Relaxed structures from a DFT study of MoO2Cl2 adsorbed on Si(100)-(2×1), with one Cl on each dimer atom

They can include metastable forms and reference structures, such as a clean host or a free molecule. Learned potentials proposed many of the starting structures, and made any amorphous part.

A slab (Cl10H16MoO2Si56), relaxed in r2SCAN+rVV10 with the first 32 atoms held:
85
Lattice="10.8715 0 0 0 10.8715 0 0 0 32" pbc="T T F"
H 0.805 0.805 5.004
H 6.24 0.804 5
H 1.913 1.913 5.004
H 7.35 1.914 5
H 3.523 3.523 5.004
H 8.958 3.522 5
H 4.63 4.63 5.004
H 10.068 4.632 5
H 0.804 6.24 5
H 6.241 6.241 5.004
H 7.348 7.348 5.004
H 1.914 7.35 5
H 3.522 8.958 5
H 8.959 8.959 5.004
H 4.632 10.068 5
H 10.066 10.066 5.004
Si 0 0 5.927
Si 5.436 0 5.927
Si 2.718 2.718 5.927
Si 8.154 2.718 5.927
Si 0 5.436 5.927
Si 5.436 5.436 5.927
Si 2.718 8.154 5.927
Si 8.154 8.154 5.927
Si 4.077 1.359 7.286
Si 9.513 1.359 7.286
Si 1.359 4.077 7.286
Si 6.795 4.077 7.286
Si 4.077 6.795 7.286
Si 9.513 6.795 7.286
Si 1.359 9.513 7.286
Si 6.795 9.513 7.286
Si 8.132 0.022 8.644
Si 5.458 2.696 8.642
Si 10.85 2.74 8.643
Si 8.176 5.414 8.642
Si 2.696 5.458 8.643
Si 0.021 8.133 8.643
Si 5.414 8.176 8.643
Si 2.74 10.85 8.642
Si 1.358 1.357 9.921
Si 4.077 4.077 9.921
Si 6.797 6.796 9.921
Si 9.513 9.513 9.924
Si 6.795 1.36 10.078
Si 9.512 4.077 10.077
Si 1.358 6.796 10.077
Si 4.077 9.514 10.077
Si 0 0 11.247
Si 2.718 2.716 11.24
Si 5.438 5.436 11.24
Si 8.154 8.154 11.247
Si 5.436 0.001 11.475
Si 8.153 2.719 11.475
Si 10.869 5.438 11.473
Si 2.716 8.156 11.473
Si 9.577 1.294 12.726
Si 4.009 1.425 12.725
Si 1.422 4.009 12.717
Si 6.729 4.145 12.725
Si 4.145 6.732 12.717
Si 9.447 6.862 12.729
Si 6.86 9.448 12.726
Si 1.293 9.579 12.729
Si 2.213 0.506 13.941
Si 0.502 2.217 13.938
Si 4.93 3.224 13.936
Si 3.219 4.935 13.922
Si 7.648 5.941 13.941
Si 5.937 7.652 13.938
Si 10.368 8.658 13.945
Si 8.657 10.369 13.941
Cl 2.678 5.476 15.839
Cl 2.709 0.015 15.878
Cl 0.007 2.722 15.871
Cl 5.433 2.721 15.868
Cl 8.14 5.445 15.877
Cl 5.432 8.147 15.871
Cl 10.862 8.164 15.88
Cl 8.159 10.867 15.875
Cl 2.747 2.762 18.516
Cl 5.395 5.406 18.514
O 2.234 5.924 18.966
Mo 3.394 4.763 19.316
O 3.487 4.671 20.985

A slab (Cl10H16MoO2Si56), relaxed in r2SCAN+rVV10 with the first 32 atoms held:
85
Lattice="10.8715 0 0 0 10.8715 0 0 0 32" pbc="T T F"
H 0.805 0.805 5.004
H 6.24 0.804 5
H 1.913 1.913 5.004
H 7.35 1.914 5
H 3.523 3.523 5.004
H 8.958 3.522 5
H 4.63 4.63 5.004
H 10.068 4.632 5
H 0.804 6.24 5
H 6.241 6.241 5.004
H 7.348 7.348 5.004
H 1.914 7.35 5
H 3.522 8.958 5
H 8.959 8.959 5.004
H 4.632 10.068 5
H 10.066 10.066 5.004
Si 0 0 5.927
Si 5.436 0 5.927
Si 2.718 2.718 5.927
Si 8.154 2.718 5.927
Si 0 5.436 5.927
Si 5.436 5.436 5.927
Si 2.718 8.154 5.927
Si 8.154 8.154 5.927
Si 4.077 1.359 7.286
Si 9.513 1.359 7.286
Si 1.359 4.077 7.286
Si 6.795 4.077 7.286
Si 4.077 6.795 7.286
Si 9.513 6.795 7.286
Si 1.359 9.513 7.286
Si 6.795 9.513 7.286
Si 8.132 0.022 8.643
Si 5.456 2.698 8.643
Si 10.849 2.741 8.643
Si 8.175 5.415 8.642
Si 2.696 5.458 8.644
Si 0.022 8.132 8.643
Si 5.414 8.176 8.643
Si 2.74 10.85 8.641
Si 1.362 1.361 9.92
Si 4.076 4.078 9.925
Si 6.794 6.793 9.922
Si 9.513 9.513 9.921
Si 6.794 1.361 10.076
Si 9.512 4.08 10.077
Si 1.358 6.795 10.079
Si 4.074 9.513 10.077
Si 0.005 0 11.238
Si 2.717 2.719 11.248
Si 5.435 5.436 11.247
Si 8.155 8.151 11.241
Si 5.432 0.003 11.472
Si 8.151 2.723 11.471
Si 10.87 5.439 11.478
Si 2.716 8.155 11.476
Si 9.583 1.299 12.71
Si 4.011 1.426 12.729
Si 1.422 4.012 12.729
Si 6.728 4.145 12.729
Si 4.143 6.731 12.727
Si 9.444 6.863 12.731
Si 6.855 9.443 12.713
Si 1.291 9.581 12.727
Si 2.214 0.504 13.942
Si 0.501 2.213 13.94
Si 4.931 3.223 13.944
Si 3.22 4.935 13.94
Si 7.65 5.94 13.947
Si 5.94 7.654 13.941
Si 10.364 8.664 13.944
Si 8.652 10.375 13.909
Cl 8.1 0.081 15.814
Cl 2.705 0.012 15.881
Cl 5.415 2.731 15.883
Cl 10.87 2.695 15.877
Cl 2.719 5.434 15.873
Cl 8.148 5.438 15.875
Cl 5.437 8.175 15.867
Cl 10.859 8.185 15.882
O 8.198 8.133 17.982
Cl 6.28 10.602 18.821
Cl 10.048 10.631 18.878
Mo 8.172 9.402 19.077
O 8.155 8.708 20.601

A slab (Cl10H16MoO2Si56), relaxed in r2SCAN+rVV10 with the first 32 atoms held:
85
Lattice="10.8715 0 0 0 10.8715 0 0 0 32" pbc="T T F"
H 0.805 0.805 5.004
H 6.24 0.804 5
H 1.913 1.913 5.004
H 7.35 1.914 5
H 3.523 3.523 5.004
H 8.958 3.522 5
H 4.63 4.63 5.004
H 10.068 4.632 5
H 0.804 6.24 5
H 6.241 6.241 5.004
H 7.348 7.348 5.004
H 1.914 7.35 5
H 3.522 8.958 5
H 8.959 8.959 5.004
H 4.632 10.068 5
H 10.066 10.066 5.004
Si 0 0 5.927
Si 5.436 0 5.927
Si 2.718 2.718 5.927
Si 8.154 2.718 5.927
Si 0 5.436 5.927
Si 5.436 5.436 5.927
Si 2.718 8.154 5.927
Si 8.154 8.154 5.927
Si 4.077 1.359 7.286
Si 9.513 1.359 7.286
Si 1.359 4.077 7.286
Si 6.795 4.077 7.286
Si 4.077 6.795 7.286
Si 9.513 6.795 7.286
Si 1.359 9.513 7.286
Si 6.795 9.513 7.286
Si 8.132 0.023 8.643
Si 5.458 2.696 8.643
Si 10.85 2.739 8.642
Si 8.176 5.414 8.643
Si 2.697 5.457 8.642
Si 0.022 8.132 8.643
Si 5.413 8.176 8.641
Si 2.74 10.85 8.643
Si 1.359 1.361 9.923
Si 4.077 4.077 9.924
Si 6.792 6.794 9.92
Si 9.512 9.514 9.921
Si 6.795 1.36 10.079
Si 9.513 4.075 10.076
Si 1.361 6.795 10.076
Si 4.079 9.514 10.077
Si 10.87 0.002 11.243
Si 2.717 2.72 11.247
Si 5.436 5.436 11.246
Si 8.148 8.156 11.239
Si 5.437 0.001 11.476
Si 8.154 2.718 11.477
Si 0.002 5.433 11.471
Si 2.723 8.152 11.472
Si 9.58 1.295 12.729
Si 4.013 1.427 12.726
Si 1.426 4.013 12.73
Si 6.73 4.144 12.727
Si 4.146 6.73 12.727
Si 9.443 6.857 12.71
Si 6.861 9.447 12.729
Si 1.301 9.581 12.717
Si 2.217 0.504 13.937
Si 0.507 2.214 13.943
Si 4.933 3.223 13.941
Si 3.222 4.936 13.945
Si 7.653 5.942 13.939
Si 5.94 7.652 13.945
Si 10.37 8.653 13.908
Si 8.663 10.364 13.939
Cl 10.858 8.093 15.834
Cl 0.018 2.702 15.883
Cl 5.433 2.719 15.874
Cl 2.726 5.436 15.879
Cl 8.16 5.443 15.871
Cl 5.43 8.143 15.873
Cl 8.191 10.837 15.887
Cl 2.713 10.862 15.866
O 2.858 8.36 17.998
Cl 0.335 10.195 18.833
Cl 0.427 6.443 18.909
Mo 1.599 8.355 19.107
O 2.303 8.403 20.625

A slab (Cl10H16MoO2Si56), relaxed in r2SCAN+rVV10 with the first 32 atoms held:
85
Lattice="10.8715 0 0 0 10.8715 0 0 0 32" pbc="T T F"
H 0.805 0.805 5.004
H 6.24 0.804 5
H 1.913 1.913 5.004
H 7.35 1.914 5
H 3.523 3.523 5.004
H 8.958 3.522 5
H 4.63 4.63 5.004
H 10.068 4.632 5
H 0.804 6.24 5
H 6.241 6.241 5.004
H 7.348 7.348 5.004
H 1.914 7.35 5
H 3.522 8.958 5
H 8.959 8.959 5.004
H 4.632 10.068 5
H 10.066 10.066 5.004
Si 0 0 5.927
Si 5.436 0 5.927
Si 2.718 2.718 5.927
Si 8.154 2.718 5.927
Si 0 5.436 5.927
Si 5.436 5.436 5.927
Si 2.718 8.154 5.927
Si 8.154 8.154 5.927
Si 4.077 1.359 7.286
Si 9.513 1.359 7.286
Si 1.359 4.077 7.286
Si 6.795 4.077 7.286
Si 4.077 6.795 7.286
Si 9.513 6.795 7.286
Si 1.359 9.513 7.286
Si 6.795 9.513 7.286
Si 8.132 0.022 8.643
Si 5.457 2.696 8.642
Si 10.85 2.74 8.643
Si 8.175 5.415 8.642
Si 2.696 5.458 8.643
Si 0.022 8.132 8.642
Si 5.414 8.176 8.643
Si 2.74 10.85 8.642
Si 1.361 1.36 9.921
Si 4.077 4.077 9.922
Si 6.795 6.795 9.923
Si 9.513 9.513 9.922
Si 6.794 1.36 10.076
Si 9.513 4.079 10.077
Si 1.358 6.795 10.078
Si 4.076 9.513 10.077
Si 0.004 0 11.241
Si 2.718 2.719 11.245
Si 5.436 5.435 11.244
Si 8.155 8.154 11.244
Si 5.434 0.002 11.473
Si 8.153 2.72 11.472
Si 0 5.437 11.476
Si 2.716 8.155 11.474
Si 9.582 1.296 12.716
Si 4.011 1.426 12.726
Si 1.423 4.011 12.726
Si 6.729 4.143 12.727
Si 4.14 6.728 12.722
Si 9.447 6.862 12.728
Si 6.857 9.447 12.721
Si 1.293 9.579 12.727
Si 2.214 0.505 13.94
Si 0.501 2.215 13.941
Si 4.931 3.222 13.941
Si 3.22 4.933 13.939
Si 7.648 5.941 13.94
Si 5.936 7.65 13.932
Si 10.366 8.661 13.941
Si 8.656 10.373 13.922
Cl 8.167 0.054 15.849
Cl 2.711 0.008 15.875
Cl 0.002 2.708 15.874
Cl 5.424 2.723 15.876
Cl 2.722 5.434 15.872
Cl 8.138 5.448 15.878
Cl 5.428 8.157 15.862
Cl 10.853 8.177 15.88
Cl 5.441 10.794 18.425
Cl 8.091 8.157 18.54
O 8.557 0.436 19.097
Mo 7.387 10.134 19.348
O 7.187 10.005 21.006

A slab (Cl10H16MoO2Si56), relaxed in r2SCAN+rVV10 with the first 32 atoms held:
85
Lattice="10.8715 0 0 0 10.8715 0 0 0 32" pbc="T T F"
H 0.805 0.805 5.004
H 6.24 0.804 5
H 1.913 1.913 5.004
H 7.35 1.914 5
H 3.523 3.523 5.004
H 8.958 3.522 5
H 4.63 4.63 5.004
H 10.068 4.632 5
H 0.804 6.24 5
H 6.241 6.241 5.004
H 7.348 7.348 5.004
H 1.914 7.35 5
H 3.522 8.958 5
H 8.959 8.959 5.004
H 4.632 10.068 5
H 10.066 10.066 5.004
Si 0 0 5.927
Si 5.436 0 5.927
Si 2.718 2.718 5.927
Si 8.154 2.718 5.927
Si 0 5.436 5.927
Si 5.436 5.436 5.927
Si 2.718 8.154 5.927
Si 8.154 8.154 5.927
Si 4.077 1.359 7.286
Si 9.513 1.359 7.286
Si 1.359 4.077 7.286
Si 6.795 4.077 7.286
Si 4.077 6.795 7.286
Si 9.513 6.795 7.286
Si 1.359 9.513 7.286
Si 6.795 9.513 7.286
Si 8.131 0.019 8.637
Si 5.453 2.699 8.644
Si 10.851 2.739 8.641
Si 8.17 5.42 8.643
Si 2.7 5.459 8.642
Si 0.029 8.132 8.643
Si 5.412 8.175 8.647
Si 2.74 10.846 8.644
Si 1.356 1.353 9.921
Si 4.077 4.085 9.93
Si 6.787 6.792 9.933
Si 9.513 9.511 9.914
Si 6.783 1.343 10.066
Si 9.518 4.087 10.067
Si 1.387 6.812 10.079
Si 4.066 9.501 10.086
Si 2.714 2.716 11.238
Si 8.156 8.156 11.239
Si 0.002 10.86 11.241
Si 5.423 5.446 11.273
Si 8.145 2.713 11.43
Si 0.022 5.455 11.449
Si 2.732 8.153 11.526
Si 5.424 10.854 11.476
Si 9.562 1.304 12.679
Si 4.006 1.422 12.721
Si 1.436 4.038 12.706
Si 6.736 4.114 12.697
Si 9.476 6.87 12.703
Si 6.854 9.433 12.728
Si 4.171 6.737 12.817
Si 1.282 9.584 12.767
Si 2.152 0.584 13.919
Si 0.446 2.277 13.895
Si 4.948 3.199 13.93
Si 7.726 5.867 13.887
Si 10.311 8.694 13.947
Si 8.625 10.412 13.912
Si 3.236 4.899 13.966
Si 6.062 7.593 13.983
Cl 2.983 8.536 15.155
O 2.418 0.337 15.529
Cl 8.137 0.102 15.83
Cl 10.824 2.733 15.839
Cl 8.272 5.283 15.783
Cl 5.414 2.646 15.858
Cl 2.726 5.226 15.932
Cl 10.613 8.26 15.948
Cl 6.017 7.981 16.008
Mo 2.767 10.053 16.959
O 4.291 10.527 17.393
Cl 2.549 8.148 18.214
Cl 1.304 0.27 18.3

A slab (Cl10H16MoO2Si56), relaxed in r2SCAN+rVV10 with the first 32 atoms held:
85
Lattice="10.8715 0 0 0 10.8715 0 0 0 32" pbc="T T F"
H 0.805 0.805 5.004
H 6.24 0.804 5
H 1.913 1.913 5.004
H 7.35 1.914 5
H 3.523 3.523 5.004
H 8.958 3.522 5
H 4.63 4.63 5.004
H 10.068 4.632 5
H 0.804 6.24 5
H 6.241 6.241 5.004
H 7.348 7.348 5.004
H 1.914 7.35 5
H 3.522 8.958 5
H 8.959 8.959 5.004
H 4.632 10.068 5
H 10.066 10.066 5.004
Si 0 0 5.927
Si 5.436 0 5.927
Si 2.718 2.718 5.927
Si 8.154 2.718 5.927
Si 0 5.436 5.927
Si 5.436 5.436 5.927
Si 2.718 8.154 5.927
Si 8.154 8.154 5.927
Si 4.077 1.359 7.286
Si 9.513 1.359 7.286
Si 1.359 4.077 7.286
Si 6.795 4.077 7.286
Si 4.077 6.795 7.286
Si 9.513 6.795 7.286
Si 1.359 9.513 7.286
Si 6.795 9.513 7.286
Si 8.137 0.017 8.643
Si 5.456 2.697 8.641
Si 10.854 2.737 8.645
Si 8.177 5.417 8.637
Si 2.696 5.462 8.644
Si 0.025 8.133 8.648
Si 5.407 8.176 8.643
Si 2.736 10.848 8.642
Si 1.36 1.351 9.931
Si 4.08 4.083 9.921
Si 6.795 6.797 9.914
Si 9.521 9.516 9.934
Si 6.79 1.349 10.067
Si 9.525 4.093 10.066
Si 1.371 6.806 10.086
Si 4.05 9.495 10.079
Si 2.722 2.72 11.239
Si 5.434 5.449 11.242
Si 8.152 8.151 11.239
Si 0.014 10.862 11.273
Si 8.162 2.723 11.43
Si 5.415 10.852 11.449
Si 0.013 5.454 11.476
Si 2.705 8.154 11.527
Si 9.572 1.323 12.697
Si 4 1.398 12.706
Si 1.429 4.015 12.722
Si 6.745 4.131 12.679
Si 9.454 6.875 12.728
Si 6.832 9.438 12.703
Si 4.154 6.724 12.768
Si 1.265 9.57 12.819
Si 0.488 2.238 13.93
Si 4.99 3.159 13.895
Si 3.284 4.853 13.919
Si 7.683 5.894 13.912
Si 5.997 7.613 13.947
Si 8.582 10.44 13.887
Si 2.201 0.538 13.967
Si 10.246 8.713 13.984
Cl 2.456 7.773 15.163
O 3.02 5.097 15.53
Cl 8.038 0.153 15.784
Cl 5.485 2.703 15.838
Cl 8.17 5.332 15.829
Cl 2.711 0.213 15.933
Cl 0.022 2.789 15.859
Cl 5.7 8.049 15.949
Cl 10.288 8.322 16.008
Mo 2.678 6.252 16.963
O 1.155 5.78 17.404
Cl 2.904 8.154 18.221
Cl 4.145 5.16 18.296
